Relaxed point defects in Cd2Al2Te5 (C2)

Each is one defect in a periodic cell, named by the atoms that it adds and removes. Nearby atoms may have rearranged, and its site needn't be the most stable one. Unless it was free, the lattice is the bulk crystal's, which may come from another functional.

One Cd vacancy (Al16Cd15Te40, net moment 2 μB), relaxed in r2SCAN+rVV10:
71
Lattice="13.5201 0 -0.2626 13.7847 0 -14.2846 20.1478 12.4427 6.6171" pbc="T T T"
Te 20.97 1.666 -12.385
Al 25.911 2.999 -11.674
Te 23.805 4.563 -11.043
Te 17.02 1.365 -10.836
Al 28.47 6.081 -10.367
Al 21.787 2.978 -10.26
Te 26.729 7.899 -9.569
Te 19.999 4.769 -9.447
Te 12.983 1.65 -9.248
Cd 31.282 9.42 -8.9
Cd 24.513 6.306 -8.818
Cd 17.761 3.198 -8.705
Te 35.717 7.738 -8.47
Te 42.494 10.832 -8.537
Te 22.756 1.407 -8.42
Te 28.923 4.543 -8.327
Te 38.884 10.834 -7
Te 32.132 7.675 -6.885
Te 25.377 4.617 -6.751
Te 18.727 1.493 -6.683
Cd 36.535 9.464 -6.395
Cd 43.353 12.438 -6.366
Cd 29.781 6.301 -6.286
Cd 23.045 3.132 -6.235
Cd 16.365 0.126 -6.049
Te 34.311 11.009 -5.613
Te 27.611 7.916 -5.481
Te 20.89 4.766 -5.409
Te 14.12 1.663 -5.232
Al 39.318 12.356 -4.95
Al 32.492 9.235 -4.84
Al 25.827 6.132 -4.703
Al 19.104 2.992 -4.602
Te 23.73 7.626 -3.967
Te 16.989 4.468 -3.856
Te 30.561 10.759 -3.891
Te 10.228 1.362 -3.73
Al 34.981 12.39 -3.469
Al 28.455 9.26 -3.369
Al 21.635 6.113 -3.269
Al 14.877 3.001 -3.102
Te 26.651 11.062 -2.56
Te 19.843 7.878 -2.482
Te 13.085 4.784 -2.318
Te 6.346 1.673 -2.196
Cd 24.412 9.506 -1.819
Cd 17.634 6.32 -1.672
Cd 10.877 3.201 -1.523
Cd 4.124 0.121 -1.382
Te 35.576 10.859 -1.445
Te 28.819 7.707 -1.308
Te 22.058 4.617 -1.203
Te 15.307 1.507 -1.036
Te 32.019 10.851 0.102
Te 25.219 7.76 0.239
Te 18.479 4.604 0.393
Te 11.673 1.497 0.551
Cd 22.853 6.411 0.795
Cd 29.729 9.37 0.762
Cd 16.14 3.221 1.027
Te 27.528 10.988 1.535
Te 20.604 8.013 1.629
Te 13.908 4.783 1.78
Al 32.5 12.316 2.21
Al 25.71 9.229 2.315
Al 18.914 6.104 2.448
Te 23.612 10.736 3.037
Te 16.814 7.561 3.222
Al 28.289 12.318 3.676
Al 21.493 9.276 3.787
Te 19.712 11.025 4.628
